Relaxed structures: CaPdBN

Films of CaPdBN with (100) faces were cut to different thicknesses. Each has the bulk's composition, and bare surfaces. The in-plane lattice was held at the bulk's, and all atoms relaxed.

The (100) surface of CaPdBN (P4/nmm), 5.6 Å film, relaxed in r2SCAN:
12
Lattice="3.7657 0 0 0 7.591 0 0 0 16.7383" pbc="T T F"
B 0 1.325 6.436
Pd 1.883 0.111 6.493
N 0 2.625 6.696
Ca 0 4.936 6.709
Ca 1.883 2.51 8.369
N 1.883 4.935 8.369
B 1.883 6.33 8.369
Pd 0 7.457 8.369
N 0 2.625 10.042
Ca 0 4.936 10.029
Pd 1.883 0.111 10.245
B 0 1.325 10.302

The (100) surface of CaPdBN (P4/nmm), 5.6 Å film, relaxed in PBEsol:
12
Lattice="3.7371 0 0 0 7.5536 0 0 0 16.7383" pbc="T T F"
Pd 1.869 0.109 6.503
B 0 1.299 6.474
N 0 2.613 6.708
Ca 0 4.909 6.723
Ca 1.869 2.507 8.369
N 1.869 4.912 8.369
B 1.869 6.319 8.369
Pd 0 7.437 8.369
N 0 2.613 10.03
Ca 0 4.909 10.016
Pd 1.869 0.109 10.236
B 0 1.299 10.264

The (100) surface of CaPdBN (P4/nmm), 9.3 Å film, relaxed in r2SCAN:
20
Lattice="3.7657 0 0 0 7.591 0 0 0 20.4766" pbc="T T F"
Pd 1.883 0.118 6.451
B 0 1.334 6.51
N 0 2.642 6.736
Ca 0 4.941 6.71
N 1.883 4.954 8.306
B 1.883 6.33 8.318
Pd 0 7.525 8.325
Ca 1.883 2.549 8.361
B 0 1.247 10.238
N 0 2.601 10.238
Ca 0 4.987 10.238
Pd 1.883 7.56 10.238
Ca 1.883 2.549 12.116
N 1.883 4.954 12.171
B 1.883 6.33 12.159
Pd 0 7.525 12.152
N 0 2.642 13.74
Ca 0 4.941 13.767
Pd 1.883 0.118 14.026
B 0 1.334 13.967

The (100) surface of CaPdBN (P4/nmm), 9.3 Å film, relaxed in PBEsol:
20
Lattice="3.7371 0 0 0 7.5536 0 0 0 20.4766" pbc="T T F"
Pd 1.869 0.116 6.478
B 0 1.311 6.559
Ca 0 4.913 6.736
N 0 2.632 6.759
N 1.869 4.928 8.312
B 1.869 6.315 8.326
Pd 0 7.495 8.343
Ca 1.869 2.543 8.378
B 0 1.229 10.238
N 0 2.592 10.238
Ca 0 4.956 10.238
Pd 1.869 7.518 10.238
Ca 1.869 2.543 12.098
Pd 0 7.495 12.133
N 1.869 4.928 12.164
B 1.869 6.315 12.15
N 0 2.632 13.718
Ca 0 4.913 13.741
B 0 1.311 13.917
Pd 1.869 0.116 13.999

The (100) surface of CaPdBN (P4/nmm), 13.1 Å film, relaxed in r2SCAN:
28
Lattice="3.7657 0 0 0 7.591 0 0 0 24.215" pbc="T T F"
Pd 1.883 0.136 6.428
B 0 1.35 6.463
N 0 2.65 6.736
Ca 0 4.949 6.702
Ca 1.883 2.554 8.343
N 1.883 4.958 8.289
B 1.883 6.335 8.287
Pd 0 7.529 8.301
B 0 1.252 10.247
Ca 0 4.99 10.239
Pd 1.883 7.571 10.199
N 0 2.606 10.255
Ca 1.883 2.562 12.107
N 1.883 4.949 12.107
B 1.883 6.307 12.107
Pd 0 7.561 12.107
B 0 1.252 13.968
N 0 2.606 13.96
Ca 0 4.99 13.976
Pd 1.883 7.571 14.016
Ca 1.883 2.554 15.872
N 1.883 4.958 15.926
B 1.883 6.335 15.928
Pd 0 7.529 15.914
N 0 2.65 17.479
Ca 0 4.949 17.513
Pd 1.883 0.136 17.787
B 0 1.35 17.752

The (100) surface of CaPdBN (P4/nmm), 13.1 Å film, relaxed in PBEsol:
28
Lattice="3.7371 0 0 0 7.5536 0 0 0 24.215" pbc="T T F"
Pd 1.869 0.138 6.466
B 0 1.326 6.522
Ca 0 4.922 6.739
N 0 2.64 6.772
N 1.869 4.937 8.308
B 1.869 6.324 8.307
Pd 0 7.502 8.33
Ca 1.869 2.551 8.374
Pd 1.869 7.527 10.213
B 0 1.227 10.257
N 0 2.592 10.266
Ca 0 4.957 10.254
Ca 1.869 2.551 12.107
N 1.869 4.919 12.107
B 1.869 6.288 12.107
Pd 0 7.523 12.107
N 0 2.592 13.949
B 0 1.227 13.958
Ca 0 4.957 13.961
Pd 1.869 7.527 14.002
Ca 1.869 2.551 15.841
N 1.869 4.937 15.907
B 1.869 6.324 15.908
Pd 0 7.502 15.885
N 0 2.64 17.443
Ca 0 4.922 17.476
Pd 1.869 0.138 17.749
B 0 1.326 17.693

The (100) surface of CaPdBN (P4/nmm), 16.8 Å film, relaxed in r2SCAN:
36
Lattice="3.7657 0 0 0 7.591 0 0 0 27.9533" pbc="T T F"
Pd 1.883 0.136 6.418
B 0 1.351 6.481
N 0 2.657 6.723
Ca 0 4.955 6.688
Ca 1.883 2.564 8.334
N 1.883 4.965 8.276
B 1.883 6.341 8.281
Pd 0 7.54 8.292
B 0 1.264 10.23
Ca 0 4.994 10.232
Pd 1.883 7.578 10.191
N 0 2.618 10.255
Ca 1.883 2.568 12.092
N 1.883 4.945 12.095
B 1.883 6.303 12.083
Pd 0 7.566 12.093
B 0 1.248 13.977
N 0 2.604 13.977
Ca 0 4.979 13.977
Pd 1.883 7.567 13.977
Ca 1.883 2.568 15.861
N 1.883 4.945 15.858
B 1.883 6.303 15.871
Pd 0 7.566 15.86
B 0 1.264 17.723
N 0 2.618 17.698
Ca 0 4.994 17.721
Pd 1.883 7.578 17.762
Ca 1.883 2.564 19.619
N 1.883 4.965 19.677
B 1.883 6.341 19.672
Pd 0 7.54 19.661
N 0 2.657 21.23
Ca 0 4.955 21.265
Pd 1.883 0.136 21.536
B 0 1.351 21.472

The (100) surface of CaPdBN (P4/nmm), 16.8 Å film, relaxed in PBEsol:
36
Lattice="3.7371 0 0 0 7.5536 0 0 0 27.9533" pbc="T T F"
Pd 1.869 0.139 6.473
B 0 1.331 6.565
Ca 0 4.931 6.739
N 0 2.651 6.772
N 1.869 4.947 8.309
B 1.869 6.334 8.317
Pd 0 7.516 8.338
Ca 1.869 2.566 8.381
Pd 1.869 7.533 10.22
B 0 1.237 10.251
N 0 2.602 10.282
Ca 0 4.959 10.266
Ca 1.869 2.558 12.109
N 1.869 4.914 12.108
B 1.869 6.284 12.094
Pd 0 7.527 12.107
B 0 1.222 13.977
N 0 2.59 13.977
Ca 0 4.943 13.977
Pd 1.869 7.524 13.977
Ca 1.869 2.558 15.844
N 1.869 4.914 15.845
Pd 0 7.527 15.846
B 1.869 6.284 15.86
B 0 1.237 17.702
N 0 2.602 17.672
Ca 0 4.959 17.687
Pd 1.869 7.533 17.733
Ca 1.869 2.566 19.572
N 1.869 4.947 19.645
B 1.869 6.334 19.637
Pd 0 7.516 19.615
N 0 2.651 21.181
Ca 0 4.931 21.214
B 0 1.331 21.388
Pd 1.869 0.139 21.48
